Relaxed point defects in Sc2SiO5 (C2/c)

Each is one defect in a periodic cell, named by the atoms that it adds and removes. Nearby atoms may have rearranged, and its site needn't be the most stable one. Unless it was free, the lattice is the bulk crystal's, which may come from another functional.

One Sc vacancy (O60Sc23Si12, net moment 1 μB), relaxed in r2SCAN:
95
Lattice="-5.1363 0 8.54 -6.8322 9.6384 -0.0018 0 -19.2768 0" pbc="T T T"
Sc -0.714 -4.853 0.045
Sc -0.746 -11.247 0.122
Sc -0.567 -17.638 0.247
O -3.114 3.726 0.358
O -3.076 -9.104 0.643
O -3.071 -2.626 0.563
O -0.688 -7.008 0.921
O -0.772 -0.663 0.931
O -0.782 -13.453 0.993
O -6.276 -6.456 1.088
O -2.501 -5.102 1.175
Sc -2.806 -0.687 1.198
O -6.438 -0.149 1.161
O -6.503 6.239 1.152
O -2.52 -11.552 1.3
O -2.476 1.359 1.251
Sc -2.773 -13.714 1.4
Sc -2.672 -7.151 1.362
O -5.046 -10.655 1.612
O -5.051 -4.098 1.604
Si -3.459 -3.844 1.557
O -4.967 2.216 1.583
Si -3.394 2.668 1.567
Si -3.461 -10.291 1.685
O -6.72 -8.343 2.608
Si -5.877 -6.971 2.581
O -4.362 -1.059 2.611
Si -5.928 -0.601 2.629
O -4.41 -13.569 2.691
O -4.283 -7.293 2.694
Si -6.002 5.882 2.661
O -2.954 -15.733 2.828
Sc -6.604 -10.278 2.926
Sc -6.72 -3.916 2.918
Sc -6.59 2.49 2.918
O -2.964 -3.536 3.081
O -6.873 -1.841 3.077
O -6.823 4.531 3.058
O -3.062 -9.817 3.178
O -8.589 2.604 3.374
O -8.655 -3.695 3.463
O -8.76 8.751 3.573
O -6.464 -12.254 3.711
O -6.279 -5.835 3.67
O -6.175 0.589 3.697
Sc -8.679 4.681 4.126
Sc -8.754 -1.657 4.156
Sc -3.604 -2.081 4.347
Sc -3.271 -14.442 4.351
Sc -3.246 -7.954 4.417
O -9.454 9.543 4.387
O -5.75 -10.132 4.818
O -5.464 -3.588 4.786
O -5.669 2.7 4.888
O -3.331 -5.849 5.135
O -3.366 -12.113 5.277
O -8.866 0.237 5.38
O -5.119 -14.109 5.51
O -5.153 -7.726 5.475
O -9.244 -6.129 5.547
O -9.129 6.522 5.517
Sc -5.364 -12.058 5.603
Sc -5.328 -5.681 5.55
O -5.127 -1.215 5.578
Sc -5.505 0.82 5.713
Si -6.034 -15.384 5.934
Si -6.084 -8.993 5.929
Si -6.041 -2.541 5.913
O -7.621 -2.243 5.882
O -7.621 4.232 5.86
O -7.645 -8.708 6.064
O -6.976 -5.352 6.841
O -7.02 -11.823 6.945
Si -8.567 -5.737 6.932
Si -8.544 0.678 6.897
Si -8.604 -12.188 6.959
O -6.961 1.017 7.055
Sc -9.319 -2.445 7.201
O -9.514 1.935 7.206
Sc -9.287 4.048 7.161
O -9.532 -10.9 7.342
O -5.615 -15.804 7.435
O -5.471 -9.477 7.367
O -11.185 -8.787 7.421
Sc -9.111 -8.814 7.351
O -5.558 -3.041 7.373
O -9.426 -4.455 7.489
O -11.27 3.844 7.559
O -11.306 -2.593 7.655
O -8.764 -6.914 8.043
O -8.953 -0.486 7.954
O -8.957 -13.327 8.059
Sc -11.321 -4.707 8.428
Sc -11.262 1.64 8.421
Sc -11.296 7.943 8.495
